Relaxed crystal structures

Fe2SiS4 (Fd-3m), no spin, relaxed in r2SCAN:
{"group": "Fd-3m", "origin": 2, "cell": {"a": 9.487}, "sites": [["Fe", "16c", 0, 0, 0], ["Si", "8b", 0.375, 0.375, 0.375], ["S", "32e", 0.2399, 0.2399, 0.2399]]}

ZnAl2S4 (Fd-3m), relaxed in PBEsol:
{"group": "Fd-3m", "origin": 2, "cell": {"a": 9.974}, "sites": [["Al", "16c", 0, 0, 0], ["Zn", "8b", 0.375, 0.375, 0.375], ["S", "32e", 0.241, 0.241, 0.241]]}
